Relaxed structures: F-43m NbFeSb(100) on Pm-3m BaSnO3(100)

2 cells of NbFeSb(100) on 2 of BaSnO3(100), with [001] along [011]; the film is strained by −1.3% and −1.3% in the plane and +0.9% along its normal. The learned potential PET-MAD placed the film on the substrate, for up to three pairs of terminations. DFT then relaxed up to 6 Å on each side of the interface, with the rest of the substrate held and the rest of the film rigid, and the same atoms of each slab alone.

The interface (10 Ba, 16 Fe, 16 Nb, 30 O, 16 Sb and 10 Sn atoms), relaxed in r2SCAN+rVV10:
98
Lattice="4.1233 4.1233 0 -4.1233 4.1233 0 0 0 57.6" pbc="T T F"
O 2.059 2.06 6.923
O 2.059 6.183 6.923
Ba -4.122 4.122 7.047
Ba 0.001 4.122 7.047
O 0 2.06 8.983
O -2.061 4.122 8.983
O 2.062 4.122 8.983
Sn -2.063 6.183 8.961
O 0 6.183 8.983
Sn 2.061 6.183 8.961
O -2.063 2.062 11.032
O 2.061 2.062 11.032
Ba -0.003 4.12 11.061
Ba 4.121 4.12 11.061
Sn -2.062 2.062 13.096
O 0 2.062 13.096
Sn 2.062 2.062 13.096
O -2.062 4.123 13.096
O 2.062 4.123 13.096
O 0 6.185 13.096
Ba 0 0 15.157
O -2.062 2.062 15.157
O 2.062 2.062 15.157
Ba 0 4.123 15.157
Sn -2.062 2.062 17.219
O 0 2.062 17.219
Sn 2.062 2.062 17.219
O -2.062 4.123 17.219
O 2.062 4.123 17.219
O 0 6.185 17.219
Ba 0 0 19.28
O -2.062 2.062 19.28
O 2.062 2.062 19.28
Ba 0 4.123 19.28
O 2.079 4.123 21.249
Sn 2.064 2.078 21.345
O 0 6.155 21.279
Sn 2.061 6.163 21.346
O 0 2.07 21.389
O -2.057 4.122 21.425
Ba 0.031 8.165 23.328
O 2.166 2.299 23.422
Ba 0.006 4.146 23.356
O 1.901 6.015 23.433
O 0.002 1.853 24.987
O -1.982 4.141 25.115
Sn 1.936 1.959 25.471
Sn -1.898 2.202 25.482
O -0.23 6.338 25.712
O 1.201 3.46 26.67
Fe 0.776 5.638 27.312
Nb 0.861 3.372 28.592
Nb 0.771 7.461 28.605
Sb -1.193 1.29 28.664
Sb -1.305 5.335 28.681
Fe 2.805 3.311 30.129
Fe -1.291 3.308 30.168
Sb 0.768 3.309 31.632
Nb -1.302 5.363 31.644
Nb 2.828 5.374 31.64
Sb 0.756 7.43 31.621
Fe 0.764 1.247 33.125
Fe 0.764 5.37 33.125
Nb 0.765 3.31 34.617
Sb -1.298 5.369 34.615
Sb 2.825 5.369 34.615
Nb 0.765 7.433 34.617
Fe -1.298 3.308 36.106
Fe 2.826 3.308 36.106
Sb 0.764 3.308 37.597
Nb -1.297 5.371 37.598
Nb 2.826 5.371 37.598
Sb 0.763 7.431 37.597
Fe 0.764 1.247 39.088
Fe 0.764 5.37 39.088
Nb 0.765 3.31 40.58
Sb -1.298 5.369 40.578
Sb 2.825 5.369 40.578
Nb 0.765 7.433 40.58
Fe -1.298 3.308 42.069
Fe 2.826 3.308 42.069
Sb 0.764 3.308 43.56
Nb -1.297 5.371 43.561
Nb 2.826 5.371 43.561
Sb 0.763 7.431 43.56
Fe 0.764 1.247 45.05
Fe 0.764 5.37 45.05
Sb -1.302 5.375 46.497
Sb 2.828 5.375 46.496
Nb 0.764 3.321 46.589
Nb 0.765 7.433 46.589
Fe -1.297 3.314 48.009
Fe 2.825 3.315 48.009
Nb -1.103 1.256 49.374
Nb -1.497 5.378 49.377
Sb 0.764 3.55 49.712
Sb 0.764 7.205 49.711
Fe 0.769 1.254 50.729

The strained slab of F-43m NbFeSb(100) alone (16 Fe, 16 Nb and 16 Sb atoms), relaxed in r2SCAN+rVV10:
48
Lattice="4.1233 4.1233 0 -4.1233 4.1233 0 0 0 38.4" pbc="T T F"
Fe 0.767 5.327 7.607
Sb -1.098 1.206 8.637
Sb -1.49 5.329 8.638
Nb 0.768 3.421 8.874
Nb 0.767 7.236 8.875
Fe -1.295 3.267 10.279
Fe 2.829 3.267 10.279
Nb -1.29 5.329 11.71
Nb 2.825 5.329 11.711
Sb 0.767 3.261 11.784
Sb 0.767 7.397 11.785
Fe 0.768 1.206 13.237
Fe 0.768 5.329 13.237
Nb 0.768 3.269 14.729
Sb -1.294 5.328 14.728
Sb 2.829 5.328 14.728
Nb 0.768 7.392 14.729
Fe -1.294 3.267 16.218
Fe 2.829 3.267 16.218
Sb 0.767 3.267 17.709
Nb -1.293 5.33 17.711
Nb 2.83 5.33 17.711
Sb 0.767 7.39 17.709
Fe 0.768 1.206 19.2
Fe 0.768 5.329 19.2
Nb 0.768 3.269 20.692
Sb -1.294 5.328 20.691
Sb 2.829 5.328 20.691
Nb 0.768 7.392 20.692
Fe -1.294 3.267 22.181
Fe 2.829 3.267 22.181
Sb 0.767 3.267 23.672
Nb -1.293 5.33 23.674
Nb 2.83 5.33 23.674
Sb 0.767 7.39 23.672
Fe 0.768 1.206 25.163
Fe 0.768 5.329 25.163
Sb -1.298 5.334 26.61
Sb 2.832 5.334 26.608
Nb 0.768 3.279 26.701
Nb 0.769 7.392 26.702
Fe -1.293 3.273 28.121
Fe 2.829 3.274 28.121
Nb -1.099 1.215 29.486
Nb -1.493 5.337 29.489
Sb 0.767 3.509 29.824
Sb 0.768 7.164 29.823
Fe 0.772 1.212 30.842

The interface (10 Ba, 16 Fe, 16 Nb, 30 O, 16 Sb and 10 Sn atoms), relaxed in r2SCAN+rVV10:
98
Lattice="4.1233 4.1233 0 -4.1233 4.1233 0 0 0 57.6" pbc="T T F"
O -0.001 2.059 6.866
Sn 2.06 2.06 6.884
O -2.059 4.122 6.866
O 2.064 4.122 6.866
O -0.001 6.182 6.866
Sn 2.06 6.184 6.884
Ba -0.002 4.12 8.857
O -2.062 6.184 8.91
O 2.062 6.184 8.91
Ba -0.002 8.243 8.857
O 0.001 2.061 10.966
O -2.059 4.122 10.967
O 2.064 4.122 10.967
Sn -2.061 6.183 10.972
O 0.001 6.184 10.966
Sn 2.062 6.183 10.972
Ba 0 0 13.027
O -2.062 2.062 13.027
O 2.062 2.062 13.027
Ba 0 4.123 13.027
Sn -2.062 2.062 15.089
O 0 2.062 15.089
Sn 2.062 2.062 15.089
O -2.062 4.123 15.089
O 2.062 4.123 15.089
O 0 6.185 15.089
Ba 0 0 17.15
O -2.062 2.062 17.15
O 2.062 2.062 17.15
Ba 0 4.123 17.15
Sn -2.062 2.062 19.212
O 0 2.062 19.212
Sn 2.062 2.062 19.212
O -2.062 4.123 19.212
O 2.062 4.123 19.212
O 0 6.185 19.212
Ba 0 0.001 21.248
Ba 0 4.124 21.248
O -2.062 2.063 21.296
O 2.062 2.062 21.254
O 0.027 2.064 23.338
Sn 2.062 2.064 23.303
O 2.062 4.099 23.343
O -2.061 4.152 23.346
O -0.026 6.188 23.338
Sn -2.061 2.064 23.356
Ba 0.001 0.004 25.319
O -2.061 2.062 25.337
Ba 0 4.128 25.319
O 2.062 2.067 25.485
Fe 2.062 2.073 27.304
Sb -0.29 2.078 28.534
Sb 0.291 6.201 28.534
Nb 2.062 3.819 28.901
Nb -2.061 4.462 28.902
Fe 0 0.016 30.228
Fe 0.002 4.139 30.228
Nb 0.017 2.078 31.647
Nb -0.015 6.201 31.647
Sb -2.061 4.123 31.762
Sb 2.062 4.156 31.762
Fe -2.061 2.078 33.2
Fe 2.063 2.078 33.2
Sb 0 2.078 34.69
Nb -2.06 4.141 34.692
Nb 2.063 4.141 34.692
Sb 0 6.201 34.69
Fe 0.001 0.016 36.181
Fe 0.001 4.14 36.181
Nb 0.001 2.079 37.673
Sb -2.061 4.139 37.672
Sb 2.062 4.139 37.672
Nb 0.001 6.203 37.673
Fe -2.061 2.078 39.163
Fe 2.063 2.078 39.163
Sb 0 2.078 40.653
Nb -2.06 4.141 40.655
Nb 2.063 4.141 40.655
Sb 0 6.201 40.653
Fe 0.001 0.016 42.144
Fe 0.001 4.14 42.144
Nb 0.001 2.079 43.636
Sb -2.061 4.139 43.635
Sb 2.062 4.139 43.635
Nb 0.001 6.203 43.636
Fe -2.061 2.078 45.125
Fe 2.063 2.078 45.125
Sb -0.003 2.084 46.572
Sb 0.003 6.206 46.571
Nb 2.064 4.141 46.664
Nb -2.06 4.152 46.664
Fe 0.002 0.022 48.084
Fe 0.001 4.147 48.084
Nb 0.196 6.211 49.449
Nb -0.198 2.087 49.452
Sb 2.062 3.913 49.786
Sb -2.061 4.381 49.787
Fe -2.056 2.085 50.804
